Relaxed structures from a DFT study of S substituting for Ti at the (011) twin boundary in C54 TiSi2

They can include metastable forms and reference structures, such as a clean host or a free molecule. Learned potentials proposed many of the starting structures, and made any amorphous part.

A periodic cell (SSi128Ti63), relaxed in r2SCAN with the first 40 atoms held:
192
Lattice="9.5577 5.9227 0 -9.5577 5.9227 0 0 0 23.9105" pbc="T T T"
Ti -0.637 1.711 0
Ti -4.143 4.672 0
Ti 0.637 4.673 0
Ti 5.416 4.672 0
Ti -5.416 7.634 0
Ti -0.637 7.634 0
Ti 4.142 7.634 0
Ti 0.637 10.595 0
Si -3 2.649 1.154
Si 1.779 2.649 1.154
Si -6.558 5.611 1.154
Si -1.779 5.611 1.154
Si 3 5.611 1.154
Si 7.779 5.611 1.154
Si -3 8.572 1.154
Si 1.779 8.572 1.154
Si 0.604 0.649 1.992
Si -5.383 3.61 1.992
Si -0.604 3.61 1.992
Si 4.175 3.611 1.992
Si -4.175 6.572 1.992
Si 0.604 6.572 1.992
Si 5.383 6.572 1.992
Si -0.604 9.533 1.992
Si 0.604 0.649 21.918
Si -5.383 3.61 21.918
Si -0.604 3.61 21.918
Si 4.175 3.611 21.918
Si -4.175 6.572 21.918
Si 0.604 6.572 21.918
Si 5.383 6.572 21.918
Si -0.604 9.533 21.918
Si -3 2.649 22.756
Si 1.779 2.649 22.756
Si -6.558 5.611 22.756
Si -1.779 5.611 22.756
Si 3 5.611 22.756
Si 7.779 5.611 22.756
Si -3 8.572 22.756
Si 1.779 8.572 22.756
Ti -1.78 1.574 3.025
Ti -3.002 4.533 3.023
Ti 1.777 4.534 3.025
Ti 6.555 4.536 3.025
Ti -6.557 7.497 3.023
Ti -1.779 7.497 3.025
Ti 2.999 7.497 3.026
Ti 1.777 10.457 3.025
Si 0.589 2.503 3.972
Si -5.368 5.467 3.972
Si -0.593 5.468 3.973
Si 4.188 5.468 3.974
Si -4.192 8.431 3.975
Si 0.586 8.429 3.976
Si 5.367 8.429 3.977
Si -0.593 11.389 3.971
Si -1.79 3.514 5.012
Si 2.991 3.517 5.016
Si -7.772 6.479 5.011
Si -2.996 6.479 5.014
Si 1.784 6.482 5.018
Si 6.566 6.477 5.017
Si -1.789 9.445 5.018
Si 2.992 9.443 5.016
Ti -0.599 1.477 5.968
Ti -4.185 4.44 5.973
Ti 0.597 4.435 5.96
Ti 5.373 4.44 5.973
Ti -5.379 7.397 5.969
Ti -0.603 7.401 5.977
Ti 4.177 7.401 5.975
Ti 0.594 10.368 5.967
Si -2.993 2.4 6.925
Si 1.783 2.396 6.919
Si -6.576 5.362 6.919
Si -1.792 5.352 6.911
Si 2.988 5.357 6.915
Si 7.766 5.359 6.927
Si -2.998 8.323 6.915
Si 1.786 8.333 6.924
Si 0.586 0.451 7.963
Si -5.377 3.42 7.969
Si -0.588 3.412 7.966
Si 4.182 3.413 7.961
Si -4.201 6.371 7.979
Si 0.605 6.393 7.964
Si 5.372 6.365 7.969
Si -0.585 9.336 7.97
Ti -1.788 1.386 8.923
Ti -2.999 4.339 8.927
Ti 1.774 4.335 8.899
Ti 6.572 4.335 8.931
Ti -6.573 7.311 8.919
Ti -1.806 7.291 8.877
Ti 2.999 7.307 8.916
Ti 1.77 10.266 8.914
Si -0.583 5.21 9.804
Si -5.414 5.251 9.947
Si 5.378 8.203 9.936
Si -4.187 8.26 9.943
Si -0.611 11.189 9.936
Si 0.594 2.316 9.97
Si 4.171 5.266 9.961
Si 0.527 8.216 9.977
Si -3.147 6.213 10.733
Si -1.796 3.253 10.813
Si 2.982 3.278 10.794
Si -7.784 6.232 10.792
Si 1.781 6.221 10.766
Si 6.572 6.208 10.798
Si -1.66 9.15 10.794
Si 2.96 9.172 10.798
Ti -4.172 4.15 11.938
Ti 5.429 4.173 11.948
Ti 4.148 7.165 11.945
Ti -0.633 1.223 11.953
Ti 0.527 4.258 11.985
Ti -5.394 7.182 11.951
Ti 0.628 10.171 11.959
S -0.951 6.431 12.521
Si -1.861 3.188 13.108
Si 2.979 3.276 13.101
Si -7.773 6.238 13.105
Si 1.925 6.159 13.092
Si 6.579 6.203 13.105
Si 2.956 9.17 13.102
Si -1.639 9.28 13.11
Si -3.205 6.121 13.174
Si 0.588 2.296 13.944
Si 4.192 5.256 13.949
Si -4.154 8.249 13.939
Si -5.432 5.22 13.966
Si 5.364 8.19 13.963
Si 0.583 8.29 13.966
Si -0.575 11.232 13.994
Si -0.622 5.001 14.239
Ti -1.754 7.26 14.924
Ti -1.803 1.366 15.004
Ti -3.011 4.298 15.021
Ti 1.763 4.332 14.996
Ti 6.576 4.34 14.981
Ti -6.557 7.309 14.983
Ti 2.98 7.309 14.977
Ti 1.791 10.292 15.01
Si -5.384 3.409 15.948
Si 4.192 3.408 15.938
Si -4.193 6.361 15.936
Si 0.596 6.41 15.918
Si 5.359 6.362 15.944
Si -0.582 9.343 15.933
Si 0.596 0.456 15.972
Si -0.596 3.305 16.049
Si -3.005 2.379 17.008
Si 1.8 2.398 16.993
Si -6.564 5.363 17.005
Si -1.785 5.353 16.999
Si 2.988 5.35 16.989
Si 7.765 5.352 16.989
Si -2.974 8.303 16.965
Si 1.784 8.335 16.983
Ti -4.18 4.439 17.938
Ti 0.602 4.442 17.947
Ti 5.376 4.429 17.925
Ti -5.365 7.4 17.937
Ti -0.596 7.397 17.934
Ti 4.174 7.396 17.941
Ti 0.595 10.37 17.947
Ti -0.598 1.459 17.965
Si -1.788 3.509 18.902
Si 2.995 3.516 18.897
Si -7.765 6.479 18.903
Si -2.99 6.486 18.889
Si 1.786 6.488 18.887
Si 6.558 6.466 18.9
Si -1.789 9.437 18.889
Si 2.994 9.443 18.897
Si 0.595 2.506 19.94
Si -5.364 5.468 19.935
Si -0.588 5.468 19.937
Si 4.192 5.463 19.932
Si -4.186 8.429 19.933
Si 0.586 8.43 19.936
Si 5.367 8.427 19.936
Si -0.591 11.382 19.945
Ti -1.779 1.573 20.885
Ti -3.001 4.533 20.887
Ti 1.78 4.535 20.885
Ti 6.558 4.531 20.889
Ti -6.553 7.498 20.886
Ti -1.777 7.496 20.884
Ti 3.001 7.496 20.881
Ti 1.778 10.457 20.888

A periodic cell (SSi128Ti63), relaxed in r2SCAN with the first 40 atoms held:
192
Lattice="9.5577 5.9227 0 -9.5577 5.9227 0 0 0 23.9105" pbc="T T T"
Ti -0.637 1.711 0
Ti -4.143 4.672 0
Ti 0.637 4.673 0
Ti 5.416 4.672 0
Ti -5.416 7.634 0
Ti -0.637 7.634 0
Ti 4.142 7.634 0
Ti 0.637 10.595 0
Si -3 2.649 1.154
Si 1.779 2.649 1.154
Si -6.558 5.611 1.154
Si -1.779 5.611 1.154
Si 3 5.611 1.154
Si 7.779 5.611 1.154
Si -3 8.572 1.154
Si 1.779 8.572 1.154
Si 0.604 0.649 1.992
Si -5.383 3.61 1.992
Si -0.604 3.61 1.992
Si 4.175 3.611 1.992
Si -4.175 6.572 1.992
Si 0.604 6.572 1.992
Si 5.383 6.572 1.992
Si -0.604 9.533 1.992
Si 0.604 0.649 21.918
Si -5.383 3.61 21.918
Si -0.604 3.61 21.918
Si 4.175 3.611 21.918
Si -4.175 6.572 21.918
Si 0.604 6.572 21.918
Si 5.383 6.572 21.918
Si -0.604 9.533 21.918
Si -3 2.649 22.756
Si 1.779 2.649 22.756
Si -6.558 5.611 22.756
Si -1.779 5.611 22.756
Si 3 5.611 22.756
Si 7.779 5.611 22.756
Si -3 8.572 22.756
Si 1.779 8.572 22.756
Ti -1.775 1.577 3.018
Ti -3 4.538 3.014
Ti 1.787 4.531 3.027
Ti 6.56 4.53 3.026
Ti -6.557 7.495 3.031
Ti -1.777 7.489 3.02
Ti 3.005 7.493 3.032
Ti 1.77 10.454 3.024
Si 0.594 2.507 3.962
Si -5.371 5.463 3.966
Si -0.578 5.464 3.97
Si 4.197 5.453 3.972
Si -4.192 8.417 3.969
Si 0.596 8.41 3.973
Si 5.362 8.455 3.96
Si -0.58 11.38 3.956
Si -1.785 3.536 4.987
Si 2.995 3.51 5.033
Si -7.779 6.483 5.031
Si -2.995 6.464 5.014
Si 1.794 6.468 5.022
Si 6.538 6.519 4.991
Si -1.793 9.391 5.009
Si 2.983 9.452 5.021
Ti 4.175 7.421 5.936
Ti -0.583 1.523 5.958
Ti -4.2 4.434 5.973
Ti 0.591 4.435 5.987
Ti 5.395 4.432 5.992
Ti -5.375 7.369 5.966
Ti -0.589 7.358 5.966
Ti 0.593 10.336 5.994
Si 7.924 5.335 6.615
Si -2.953 2.432 6.887
Si 1.789 2.384 6.934
Si -6.578 5.341 6.932
Si -1.803 5.342 6.946
Si 3.011 5.365 6.944
Si -2.998 8.175 6.862
Si 1.804 8.278 6.927
Si 4.107 3.309 7.915
Si 0.562 0.442 7.981
Si -5.384 3.433 7.999
Si -0.595 3.405 7.998
Si -4.22 6.371 8.013
Si 0.576 6.361 7.999
Si 5.233 6.721 8.043
Si -0.449 9.178 7.974
S 6.533 5.01 8.224
Ti -1.803 1.366 8.932
Ti 1.778 4.333 8.948
Ti -1.788 7.274 8.948
Ti 1.777 10.255 8.949
Ti -3.01 4.34 8.951
Ti -6.578 7.287 8.954
Ti 2.999 7.285 8.969
Si 0.585 2.298 9.985
Si -5.394 5.259 9.995
Si -0.62 5.261 9.991
Si 0.596 8.233 10.028
Si 5.404 8.197 10.04
Si -4.148 8.31 9.975
Si 4.048 5.275 10.127
Si -0.545 11.226 10.063
Si -1.928 9.289 10.697
Si 2.961 3.221 10.832
Si -1.794 3.264 10.834
Si -7.786 6.219 10.839
Si -3.056 6.246 10.815
Si 1.751 6.223 10.841
Si 2.992 9.188 10.837
Si 6.619 6.165 10.899
Ti -0.642 1.263 12.007
Ti -4.154 4.198 11.988
Ti 0.613 4.195 11.986
Ti 5.382 4.21 12.013
Ti -5.425 7.16 11.973
Ti -0.67 7.18 11.971
Ti 4.125 7.178 12.025
Ti 0.633 10.11 11.995
Si -1.79 3.273 13.147
Si 2.985 3.257 13.139
Si -7.808 6.233 13.145
Si -3.014 6.235 13.119
Si 1.748 6.229 13.144
Si -1.801 9.205 13.067
Si 2.987 9.201 13.144
Si 6.533 6.256 13.168
Si 0.593 2.313 13.991
Si -5.393 5.276 13.971
Si -0.626 5.278 13.963
Si 4.154 5.266 13.993
Si -4.189 8.222 13.968
Si 0.576 8.224 13.977
Si 5.368 8.246 13.999
Si -0.628 11.187 13.973
Ti -1.782 1.391 15.017
Ti 1.766 4.345 15.008
Ti 6.547 4.339 14.989
Ti -3.013 4.351 15.01
Ti -6.569 7.305 15.003
Ti -1.795 7.313 14.992
Ti 2.985 7.311 14.999
Ti 1.759 10.266 15.008
Si -0.607 9.336 15.948
Si 0.579 0.451 15.956
Si -5.383 3.411 15.962
Si -0.601 3.418 15.96
Si 4.178 3.409 15.956
Si -4.2 6.375 15.956
Si 0.574 6.376 15.951
Si 5.361 6.369 15.96
Si -3.003 2.404 16.998
Si 1.778 2.401 16.997
Si -6.577 5.365 16.994
Si -1.796 5.366 16.995
Si 2.983 5.362 16.996
Si 7.758 5.358 16.995
Si -2.999 8.325 16.991
Si 1.775 8.321 16.994
Ti -0.606 1.478 17.95
Ti -4.191 4.445 17.945
Ti 0.59 4.445 17.945
Ti 5.367 4.442 17.945
Ti -0.604 7.4 17.95
Ti 0.587 10.365 17.942
Ti -5.383 7.4 17.951
Ti 4.174 7.4 17.951
Si -1.792 3.521 18.899
Si 2.987 3.519 18.9
Si -7.778 6.48 18.899
Si -2.998 6.483 18.899
Si 1.782 6.482 18.898
Si 6.559 6.48 18.898
Si -1.794 9.443 18.897
Si 2.985 9.443 18.898
Si 0.587 2.508 19.938
Si -5.373 5.468 19.941
Si -0.595 5.468 19.94
Si 4.185 5.469 19.94
Si -4.192 8.432 19.938
Si 0.587 8.431 19.938
Si 5.366 8.433 19.938
Si -0.595 11.39 19.94
Ti -1.78 1.575 20.886
Ti -3.003 4.534 20.891
Ti 1.775 4.534 20.89
Ti 6.554 4.534 20.89
Ti -6.559 7.499 20.886
Ti -1.78 7.499 20.886
Ti 2.999 7.498 20.887
Ti 1.775 10.457 20.891

A slab (SSi128Ti63), relaxed in r2SCAN with the first 40 atoms held:
192
Lattice="9.5577 5.9227 0 -9.5577 5.9227 0 0 0 36.36" pbc="T T F"
Si 0.636 0.672 14.702
Si -5.349 3.63 14.705
Si -0.57 3.63 14.705
Si 4.209 3.63 14.705
Si -4.143 6.595 14.702
Si 0.636 6.595 14.702
Si 5.415 6.595 14.702
Si -0.57 9.553 14.705
Si -2.964 2.669 15.547
Si 1.815 2.669 15.547
Si -6.527 5.633 15.548
Si -1.748 5.633 15.548
Si 3.031 5.633 15.548
Si 7.81 5.633 15.548
Si -2.964 8.592 15.547
Si 1.815 8.592 15.547
Ti -0.604 1.732 16.701
Ti -4.108 4.691 16.7
Ti 0.671 4.692 16.7
Ti 5.45 4.691 16.7
Ti -5.383 7.656 16.701
Ti -0.604 7.655 16.701
Ti 4.175 7.655 16.701
Ti 0.671 10.614 16.7
Si -2.963 2.673 17.856
Si 1.816 2.673 17.856
Si -6.526 5.635 17.856
Si -1.747 5.635 17.856
Si 3.032 5.635 17.856
Si 7.811 5.635 17.856
Si -2.963 8.596 17.856
Si 1.816 8.596 17.856
Si 0.637 0.671 18.694
Si -5.348 3.632 18.695
Si -0.569 3.632 18.695
Si 4.21 3.632 18.695
Si -4.142 6.594 18.694
Si 0.637 6.594 18.694
Si 5.416 6.594 18.694
Si -0.569 9.555 18.695
Si -0.214 3.078 6.498
Si 4.566 3.077 6.499
Si -0.214 9 6.498
Si 4.565 9 6.499
Si -5.43 5.34 6.906
Si -0.651 5.34 6.906
Si 4.128 5.339 6.906
Si -0.651 11.263 6.906
Ti -2.95 4.286 7.746
Ti 1.828 4.286 7.747
Ti 6.607 4.286 7.747
Ti 1.828 10.209 7.747
Ti -1.768 1.413 7.801
Ti -6.547 7.336 7.801
Ti -1.768 7.336 7.801
Ti 3.011 7.336 7.801
Si -8.889 6.335 8.734
Si -4.111 6.335 8.734
Si 0.668 6.335 8.734
Si 5.447 6.335 8.734
Si -5.333 3.397 8.818
Si -0.554 3.397 8.818
Si 4.225 3.397 8.818
Si -0.554 9.319 8.818
Si -2.967 2.441 9.727
Si 1.812 2.441 9.727
Si -6.502 5.354 9.725
Si -1.723 5.354 9.725
Si 3.056 5.354 9.726
Si 7.835 5.354 9.726
Si -2.967 8.363 9.727
Si 1.812 8.364 9.727
Ti -0.564 1.477 10.703
Ti -4.131 4.471 10.728
Ti 0.648 4.471 10.728
Ti 5.427 4.471 10.728
Ti -5.343 7.4 10.703
Ti -0.564 7.4 10.703
Ti 4.215 7.4 10.703
Ti 0.648 10.394 10.728
Si -1.753 3.527 11.686
Si 3.026 3.527 11.686
Si -7.726 6.507 11.668
Si -2.947 6.507 11.668
Si 1.831 6.507 11.668
Si 6.61 6.507 11.668
Si -1.753 9.45 11.686
Si 3.026 9.45 11.686
Si 0.622 2.517 12.718
Si -5.333 5.481 12.723
Si -0.554 5.48 12.723
Si 4.224 5.48 12.723
Si -4.157 8.44 12.719
Si 0.621 8.44 12.719
Si 5.4 8.441 12.718
Si -0.554 11.403 12.723
Ti -1.749 1.593 13.671
Ti -2.965 4.554 13.672
Ti 1.814 4.553 13.672
Ti 6.593 4.554 13.672
Ti -6.528 7.516 13.67
Ti -1.749 7.515 13.67
Ti 3.03 7.516 13.671
Ti 1.814 10.476 13.672
Ti -1.744 1.594 19.728
Ti -2.967 4.555 19.727
Ti 1.812 4.556 19.726
Ti 6.593 4.556 19.731
Ti -6.524 7.519 19.728
Ti -1.745 7.518 19.731
Ti 3.033 7.516 19.727
Ti 1.813 10.479 19.727
Si 0.623 2.529 20.68
Si -5.335 5.491 20.683
Si -0.554 5.487 20.68
Si 4.221 5.488 20.679
Si 5.401 8.448 20.678
Si -4.157 8.45 20.682
Si 0.622 8.451 20.683
Si -0.551 11.409 20.683
Si -1.754 3.538 21.72
Si 3.017 3.539 21.725
Si -7.738 6.502 21.724
Si -2.957 6.496 21.721
Si 1.818 6.495 21.72
Si 6.603 6.5 21.723
Si -1.756 9.467 21.732
Si 3.025 9.459 21.718
Ti -0.564 1.5 22.675
Ti -4.146 4.456 22.674
Ti 0.626 4.461 22.684
Ti 5.405 4.46 22.676
Ti -5.345 7.424 22.681
Ti -0.568 7.42 22.682
Ti 4.216 7.419 22.677
Ti 0.628 10.386 22.7
Si -2.946 2.421 23.631
Si 1.818 2.417 23.637
Si -6.532 5.387 23.625
Si -1.757 5.376 23.636
Si 3.017 5.382 23.634
Si 7.798 5.389 23.644
Si -2.969 8.346 23.63
Si 1.824 8.341 23.622
Si 0.609 0.465 24.694
Si -5.329 3.434 24.68
Si -0.553 3.43 24.689
Si 4.214 3.429 24.678
Si -4.155 6.372 24.663
Si 0.616 6.41 24.695
Si 5.426 6.387 24.663
Si -0.573 9.375 24.707
Ti -1.738 1.405 25.636
Ti -2.943 4.335 25.645
Ti -6.542 7.316 25.636
Ti -1.772 7.321 25.6
Ti 3.047 7.324 25.603
Ti 1.837 10.259 25.594
Ti 6.613 4.346 25.655
Ti 1.822 4.375 25.663
Si -5.386 5.297 26.62
Si -0.601 5.304 26.633
Si 4.231 5.284 26.589
Si 5.436 8.217 26.632
Si 0.609 8.268 26.622
Si 0.675 2.297 26.651
Si -4.129 8.241 26.657
Si -0.49 11.21 26.725
Si -2.986 6.237 27.512
Si 1.782 6.335 27.48
Si -1.716 3.28 27.64
Si 3.047 3.303 27.613
Si -7.804 6.14 27.555
Si 6.658 6.243 27.551
Si -1.712 9.203 27.6
Si 3.107 9.191 27.568
Ti -4.208 4.261 28.54
Ti 0.677 4.313 28.555
Ti 5.362 4.289 28.606
Ti -5.411 7.136 28.599
Ti 4.249 7.108 28.634
Ti -0.526 1.256 28.67
Ti -0.602 7.154 28.673
Si -3.07 8.163 29.394
Si -3.043 2.342 29.498
Si 1.835 2.348 29.541
Si 3.048 4.467 29.832
Si -2.644 5.895 29.817
Si 1.939 6.548 29.79
Si -7.514 5.996 29.879
Si 6.876 6.019 29.882
S 0.473 7.811 30.651

A slab (SSi128Ti63), relaxed in r2SCAN with the first 40 atoms held:
192
Lattice="9.5577 5.9227 0 -9.5577 5.9227 0 0 0 36.36" pbc="T T F"
Si 0.636 0.672 14.702
Si -5.349 3.63 14.705
Si -0.57 3.63 14.705
Si 4.209 3.63 14.705
Si -4.143 6.595 14.702
Si 0.636 6.595 14.702
Si 5.415 6.595 14.702
Si -0.57 9.553 14.705
Si -2.964 2.669 15.547
Si 1.815 2.669 15.547
Si -6.527 5.633 15.548
Si -1.748 5.633 15.548
Si 3.031 5.633 15.548
Si 7.81 5.633 15.548
Si -2.964 8.592 15.547
Si 1.815 8.592 15.547
Ti -0.604 1.732 16.701
Ti -4.108 4.691 16.7
Ti 0.671 4.692 16.7
Ti 5.45 4.691 16.7
Ti -5.383 7.656 16.701
Ti -0.604 7.655 16.701
Ti 4.175 7.655 16.701
Ti 0.671 10.614 16.7
Si -2.963 2.673 17.856
Si 1.816 2.673 17.856
Si -6.526 5.635 17.856
Si -1.747 5.635 17.856
Si 3.032 5.635 17.856
Si 7.811 5.635 17.856
Si -2.963 8.596 17.856
Si 1.816 8.596 17.856
Si 0.637 0.671 18.694
Si -5.348 3.632 18.695
Si -0.569 3.632 18.695
Si 4.21 3.632 18.695
Si -4.142 6.594 18.694
Si 0.637 6.594 18.694
Si 5.416 6.594 18.694
Si -0.569 9.555 18.695
Si -0.213 3.078 6.499
Si 4.565 3.078 6.498
Si -0.214 9.001 6.498
Si 4.565 9 6.499
Si -5.43 5.34 6.906
Si -0.651 5.34 6.906
Si 4.128 5.34 6.906
Si -0.651 11.263 6.906
Ti -2.95 4.286 7.746
Ti 1.828 4.286 7.747
Ti 6.607 4.286 7.746
Ti 1.828 10.209 7.747
Ti -1.768 1.413 7.801
Ti -6.547 7.336 7.801
Ti -1.768 7.336 7.801
Ti 3.011 7.336 7.801
Si -8.89 6.335 8.734
Si -4.111 6.335 8.734
Si 0.668 6.335 8.734
Si 5.447 6.335 8.734
Si -5.333 3.397 8.818
Si -0.554 3.397 8.818
Si 4.225 3.397 8.818
Si -0.554 9.32 8.818
Si -2.967 2.441 9.727
Si 1.812 2.441 9.727
Si -6.502 5.354 9.726
Si -1.723 5.354 9.726
Si 3.056 5.354 9.726
Si 7.835 5.354 9.726
Si -2.967 8.364 9.727
Si 1.812 8.364 9.727
Ti -0.564 1.477 10.703
Ti -4.131 4.471 10.728
Ti 0.648 4.471 10.728
Ti 5.426 4.471 10.729
Ti -5.343 7.4 10.703
Ti -0.564 7.4 10.703
Ti 4.215 7.4 10.703
Ti 0.647 10.394 10.728
Si -1.753 3.527 11.686
Si 3.026 3.527 11.686
Si -7.726 6.507 11.668
Si -2.947 6.507 11.668
Si 1.831 6.507 11.668
Si 6.61 6.507 11.668
Si -1.753 9.45 11.686
Si 3.026 9.45 11.686
Si 0.622 2.517 12.719
Si -5.333 5.481 12.723
Si -0.554 5.481 12.723
Si 4.224 5.481 12.723
Si -4.157 8.44 12.719
Si 0.621 8.44 12.719
Si 5.4 8.441 12.719
Si -0.554 11.403 12.723
Ti -1.749 1.593 13.671
Ti -2.965 4.554 13.672
Ti 1.814 4.553 13.672
Ti 6.593 4.554 13.672
Ti -6.528 7.516 13.67
Ti -1.749 7.516 13.67
Ti 3.03 7.516 13.671
Ti 1.814 10.476 13.673
Ti -1.744 1.594 19.73
Ti -2.968 4.558 19.727
Ti 1.812 4.557 19.726
Ti 6.593 4.555 19.733
Ti -6.524 7.518 19.728
Ti -1.746 7.521 19.733
Ti 3.034 7.517 19.728
Ti 1.813 10.477 19.727
Si 0.625 2.53 20.677
Si -5.335 5.491 20.683
Si -0.557 5.488 20.68
Si 4.223 5.488 20.681
Si 5.398 8.45 20.677
Si -4.158 8.451 20.684
Si 0.621 8.451 20.685
Si -0.55 11.403 20.681
Si -1.757 3.542 21.715
Si 3.025 3.538 21.717
Si -7.74 6.497 21.718
Si -2.958 6.5 21.724
Si 1.822 6.497 21.719
Si 6.596 6.501 21.721
Si -1.755 9.472 21.744
Si 3.023 9.458 21.721
Ti -0.571 1.502 22.659
Ti -4.152 4.459 22.681
Ti 0.627 4.462 22.679
Ti 5.409 4.46 22.682
Ti -5.343 7.419 22.68
Ti -0.567 7.419 22.68
Ti 4.213 7.415 22.676
Ti 0.623 10.382 22.708
Si -2.954 2.415 23.616
Si 1.828 2.428 23.627
Si -6.535 5.383 23.619
Si -1.765 5.375 23.637
Si 3.021 5.385 23.642
Si 7.792 5.39 23.646
Si -2.963 8.338 23.646
Si 1.82 8.33 23.622
Si 0.623 0.491 24.648
Si 0.608 6.339 24.64
Si -5.341 3.423 24.685
Si -0.558 3.424 24.669
Si 4.222 3.427 24.678
Si -4.149 6.368 24.67
Si 5.419 6.391 24.678
Si -0.574 9.394 24.754
Ti -1.761 1.432 25.633
Ti -2.955 4.31 25.636
Ti 1.823 4.347 25.649
Ti -6.541 7.322 25.628
Ti 1.824 10.256 25.589
Ti 6.634 4.35 25.691
Ti -1.761 7.311 25.653
Ti 3.011 7.337 25.655
Si 0.622 8.114 26.545
Si 0.653 2.293 26.631
Si -0.601 5.245 26.608
Si -5.398 5.296 26.619
Si 4.228 5.28 26.601
Si -4.164 8.204 26.62
Si -0.482 11.295 26.586
Si 5.42 8.206 26.667
Si -7.808 6.184 27.532
Si -3.002 6.212 27.528
Si 1.828 6.227 27.517
Si 3.05 3.274 27.603
Si 6.647 6.252 27.574
Si 3.184 9.18 27.567
Si -1.753 3.287 27.66
Si -1.888 9.118 27.652
Ti -4.235 4.263 28.568
Ti 0.657 4.254 28.552
Ti 5.386 4.258 28.609
Ti -0.647 7.036 28.607
Ti -5.396 7.11 28.597
S 0.204 9.235 28.594
Ti -0.538 1.278 28.654
Ti 4.201 7.061 28.679
Si -3.089 2.336 29.517
Si -3.101 8.143 29.51
Si 1.861 2.358 29.569
Si 3.061 4.517 29.752
Si -2.651 5.872 29.847
Si 1.737 6.443 29.831
Si -7.48 6 29.861
Si 6.874 6.02 29.898
